Relaxed surfaces of Y3Se4 (Cmmm)

Miller indices refer to the conventional cell with roughly a = 8.2 Å, b = 11.4 Å, c = 4.1 Å. A slab's termination, or an adsorbate's site, needn't be the most stable one. Unless it was free, the lattice is the bulk crystal's, which may come from another functional.

A (010) slab (24 Se and 18 Y atoms), relaxed in r2SCAN:
42
Lattice="4.0754 0 0 0 16.3628 0 0 0 32.3008" pbc="T T F"
Se 2.038 6.283 7.613
Y 0 8.226 7.71
Se 2.038 10.171 7.674
Se 0 16.354 10.111
Se 0 3.969 10.346
Y 2.038 6.077 10.37
Y 2.038 10.291 10.439
Se 0 12.397 10.436
Se 0 8.184 10.529
Y 2.038 1.95 10.625
Y 2.038 14.417 10.701
Se 2.038 6.045 13.218
Se 2.038 2.002 13.316
Y 0 4.056 13.296
Se 2.038 10.315 13.298
Y 0 12.299 13.381
Se 2.038 14.349 13.398
Y 2.038 6.125 16.049
Se 0 8.177 16.043
Se 0 0.005 16.136
Y 2.038 2.045 16.15
Se 0 4.086 16.165
Y 2.038 10.227 16.15
Se 0 12.277 16.258
Y 2.038 14.328 16.252
Se 2.038 6.105 18.903
Y 0 8.155 18.92
Y 0 0.035 19.004
Se 2.038 2.089 18.985
Se 2.038 10.138 19.003
Se 2.038 14.408 19.083
Y 2.038 6.036 21.599
Y 2.038 2.141 21.675
Se 0 12.269 21.772
Se 0 8.056 21.865
Y 2.038 10.163 21.861
Y 2.038 14.377 21.93
Se 0 0.121 21.954
Se 0 4.099 22.19
Se 2.038 10.283 24.627
Y 0 12.227 24.59
Se 2.038 14.171 24.688

A (111) slab (32 Se and 24 Y atoms), relaxed in r2SCAN:
56
Lattice="8.0905 0 0 -3.8021 13.4513 0 0 0 29.1897" pbc="T T F"
Se 2.099 6.54 7.397
Y 2.108 9.274 8.064
Se 0.256 11.268 8.153
Se 6.187 4.492 8.529
Se 4.24 10.989 8.495
Y 0.096 6.206 9.43
Y 4.167 6.203 9.397
Y -1.758 12.691 9.532
Y 2.229 12.761 9.537
Se 0.013 1.15 10.154
Se 4.037 1.187 10.213
Se -1.903 7.989 10.178
Se 2.086 8.11 10.52
Y 6.086 3.04 10.973
Y 4.255 9.822 11.187
Se 0.137 4.861 11.907
Se 4.139 4.946 11.879
Se -1.726 11.561 12.028
Se 2.257 11.646 12.046
Y 0.029 0.016 12.863
Y 4.043 0.009 12.897
Y -1.877 6.736 12.852
Y 2.159 6.724 12.928
Se 2.052 1.809 13.746
Se 6.078 1.88 13.666
Se 0.142 8.525 13.783
Se 4.191 8.598 13.756
Y 0.073 3.654 14.563
Y -1.823 10.378 14.627
Se 2.151 5.434 15.434
Se 6.199 5.506 15.406
Se 4.289 12.223 15.443
Se 0.263 12.151 15.524
Y 2.024 0.564 16.327
Y 6.1 0.571 16.293
Y 0.127 7.295 16.338
Y 4.182 7.308 16.262
Se 4.084 2.385 17.144
Se -0.023 2.471 17.161
Se 2.202 9.086 17.311
Se -1.886 9.171 17.283
Y 2.087 4.209 18.003
Y 0.255 10.992 18.217
Se 4.255 5.922 18.669
Se 0.154 6.043 19.012
Se 2.305 12.844 18.976
Se -1.762 12.882 19.036
Y 0.008 1.34 19.658
Y 4.112 1.27 19.652
Y -1.845 7.826 19.76
Y 2.174 7.828 19.793
Se 2.102 3.043 20.695
Se 0.155 9.54 20.661
Se 6.085 2.764 21.036
Y 4.233 4.758 21.126
Se 4.242 7.491 21.793
